Hexagonal NbCr6Ge6 from first principles

NbCr6Ge6 was built from ZrCr6Ge6 (P6/mmm; itself a constructed crystal) by replacing Zr by Nb.

How was it computed?
r2SCAN: meta-GGA DFT (VASP), gave the structure
PBEsol: plane-wave DFT (VASP), relaxed for itself
PET-OMat-S: machine-learned potential, relaxed for itself
SOGGA: plane-wave DFT (VASP), relaxed for itself

Computing times, on virtual CPUs of a shared Intel Xeon server
Method | k-points | One run
r2SCAN (VASP) | 8×8×4 | not given
r2SCAN (GPAW) | 8×8×4 | 3.3 min on 8 CPUs
PBEsol (VASP) | 8×8×4 | not given
SOGGA (VASP) | 8×8×4 | not given
SCAN (VASP) | 8×8×4 | not given
PET-OMat-S | n/a | under 1 s on 1 CPU
One run is the wall time to compute the 13-atom cell from scratch, at fixed geometry with those k-points, plus any analysis of its bands, orbitals and charges, which differs between methods.

The properties listed below are for a state with no moment on Cr. SOGGA is a GGA for solids, which keeps the gradient expansion to second order. The density of states is a broadened average over interpolated bands, and can be 20% or more from the value at the Fermi level itself.

Where are the atoms?
data_NbCr6Ge6
_symmetry_space_group_name_H-M 'P6/mmm'
_symmetry_Int_Tables_number 191
_cell_length_a 4.967
_cell_length_b 4.967
_cell_length_c 8.235
_cell_angle_alpha 90
_cell_angle_beta 90
_cell_angle_gamma 120
loop_
_atom_site_label
_atom_site_fract_x
_atom_site_fract_y
_atom_site_fract_z
Cr1 0 0.5 0.2483
Ge1 0.3333 0.6667 0
Ge2 0.3333 0.6667 0.5
Ge3 0 0 0.3383
Nb1 0 0 0

What does the calculation predict?
Formation energy (eV/atom): r2SCAN gives 0.046, PBEsol gives −0.151, PET-OMat-S gives −0.092, SOGGA gives −0.206
Volume per atom (Å³): r2SCAN gives 13.53, PBEsol gives 13.36, PET-OMat-S gives 13.84, SOGGA gives 13.25
Bulk modulus (GPa): PET-OMat-S gives 166
Density of states within 0.4 eV of E_F (states/eV per atom): r2SCAN gives 0.84, PBEsol gives 0.97, SOGGA gives 0.94

It has no band gap in r2SCAN, and the states at the Fermi level are mainly Cr d.

What is known of its stability?
At 0 K, PET-OMat-S finds no imaginary vibration in a supercell of 52 atoms. In r2SCAN it is unstable against its elements.